Relaxed surfaces of GaAl3Sb4 (I-42m)

Miller indices refer to the conventional cell with roughly a = 6.2 Å, c = 12.3 Å. A slab's termination, or an adsorbate's site, needn't be the most stable one. Unless it was free, the lattice is the bulk crystal's, which may come from another functional.

A (110) slab (9 Al, 3 Ga and 12 Sb atoms), relaxed in r2SCAN with the first 8 atoms held:
24
Lattice="7.5432 0 0 -2.4891 7.1207 0 0 0 25.2036" pbc="T T F"
Al 3.772 0 11.515
Sb 3.779 2.672 11.506
Al -1.245 3.56 11.515
Sb -1.237 6.232 11.523
Ga 0 0 13.698
Sb 0.007 2.662 13.698
Al 2.527 3.56 13.698
Sb 2.544 6.236 13.698
Sb 3.62 2.784 6.917
Sb -1.381 6.334 6.898
Al 3.407 0.258 7.676
Al 5.934 3.819 7.676
Ga 2.57 3.53 9.268
Al -2.435 7.082 9.255
Sb 0.051 2.644 9.351
Sb 2.575 6.2 9.351
Sb -1.193 6.201 15.845
Sb 3.819 2.644 15.86
Al -1.197 3.522 15.954
Al 1.334 7.089 15.954
Al 7.176 0.26 17.514
Ga 2.169 3.815 17.533
Sb -0.126 2.777 18.305
Sb 2.391 6.323 18.305

A (102) slab (15 Al, 5 Ga and 20 Sb atoms), relaxed in r2SCAN:
40
Lattice="6.1745 0 0 0 17.4313 0 0 0 23.008" pbc="T T F"
Sb 1.467 4.35 6.895
Sb 1.474 8.719 6.902
Sb 1.481 13.054 6.903
Sb 1.437 17.424 6.909
Al 2.737 2.166 7.669
Al 2.731 6.529 7.684
Ga 2.749 10.885 7.685
Al 2.735 15.253 7.673
Al 0.166 4.348 9.244
Al 0.157 13.071 9.241
Sb 4.785 2.164 9.331
Sb 4.779 6.524 9.34
Al 0.163 8.702 9.252
Sb 4.784 10.886 9.343
Sb 4.781 15.253 9.331
Ga 0.16 17.423 9.267
Al 3.207 2.172 11.499
Sb 1.645 4.357 11.5
Ga 3.206 6.529 11.504
Sb 1.645 8.7 11.508
Al 3.207 10.885 11.509
Sb 1.637 13.064 11.497
Al 3.206 15.244 11.504
Sb 1.637 17.425 11.511
Sb 4.784 2.171 13.665
Sb 4.779 6.533 13.668
Sb 4.785 10.893 13.677
Ga 0.16 13.065 13.741
Sb 4.781 15.235 13.677
Al 0.163 4.355 13.757
Al 0.166 8.709 13.764
Al 0.157 17.417 13.767
Ga 2.749 2.172 15.323
Al 2.731 6.528 15.324
Al 2.737 10.891 15.339
Al 2.735 15.235 15.335
Sb 1.481 0.003 16.106
Sb 1.474 4.338 16.106
Sb 1.467 8.707 16.113
Sb 1.437 13.064 16.099

A (211) slab (12 Al, 4 Ga and 16 Sb atoms), relaxed in r2SCAN with the first 12 atoms held:
32
Lattice="7.5432 0 0 -0.038 11.539 0 0 0 24.7236" pbc="T T F"
Ga 2.489 6.591 10.508
Sb -0.021 7.41 10.843
Al 1.245 2.47 11.181
Sb 6.268 3.289 11.525
Al 7.505 9.887 11.855
Sb 4.985 10.719 12.195
Al 6.261 5.765 12.529
Sb 3.741 6.591 12.857
Ga 5.016 1.644 13.202
Sb 2.506 2.463 13.537
Al 3.734 9.061 13.876
Sb 1.214 9.88 14.22
Sb 5.996 4.946 7.203
Sb 4.79 0.773 7.89
Al 0.443 3.535 8.086
Ga 7.28 1.123 8.43
Sb 3.517 8.217 8.649
Al 5.801 6.97 8.857
Al 4.996 3.2 9.042
Sb 2.53 4.138 9.549
Al 3.827 10.639 9.755
Sb 1.274 11.497 10.2
Al 2.565 4.881 14.654
Sb 7.49 5.782 14.966
Al 1.462 0.827 15.298
Sb 6.464 1.598 15.499
Ga 7.001 8.356 15.455
Al 5.776 4.055 16.066
Sb 4.668 8.952 16.45
Al 4.655 0.068 16.59
Sb 3.434 4.298 17.185
Sb 2.692 1.489 17.617

A (101) slab (18 Al, 6 Ga and 24 Sb atoms), relaxed in r2SCAN with the first 22 atoms held:
48
Lattice="6.1745 0 0 0 13.765 0 0 0 30.8354" pbc="T T F"
Al 0 1.364 11.965
Al 3.087 8.247 11.965
Sb 1.55 6.174 12.658
Sb 4.637 13.057 12.658
Ga 3.087 4.113 13.344
Ga 0 10.995 13.344
Sb 1.55 2.051 14.03
Sb 4.637 8.934 14.03
Al 0 6.862 14.724
Al 3.087 13.744 14.724
Sb 4.625 4.795 15.407
Sb 1.538 11.678 15.407
Al 0 2.728 16.103
Al 3.087 9.611 16.103
Sb 4.625 0.661 16.8
Sb 1.538 7.544 16.8
Al 3.087 5.477 17.483
Al 0 12.359 17.483
Sb 1.55 3.405 18.177
Sb 4.637 10.287 18.177
Ga 3.087 1.343 18.863
Ga 0 8.226 18.863
Sb 5.189 2.668 7.333
Sb 4.58 11.728 8.208
Ga 5.842 0.32 8.409
Sb 1.138 4.55 8.36
Ga 1.65 7.45 8.556
Al 3.146 2.877 9.161
Al 5.916 9.687 9.397
Sb 4.393 7.487 9.739
Sb 1.742 0.698 9.957
Al 3.225 12.296 10.487
Al 6.097 5.497 10.594
Sb 4.589 3.446 11.33
Sb 1.551 10.314 11.265
Sb 1.535 13.035 19.492
Sb 4.648 6.166 19.559
Al 2.995 10.965 20.231
Al 0.188 4.212 20.366
Sb 4.858 2.024 20.877
Sb 1.285 8.977 21.071
Al 3.069 6.957 21.6
Al 0.107 13.613 21.665
Al 4.842 9.093 22.194
Al 2.779 2.422 22.426
Sb 4.277 11.895 22.438
Sb 1.584 4.832 22.616
Sb 2.126 0.025 23.509
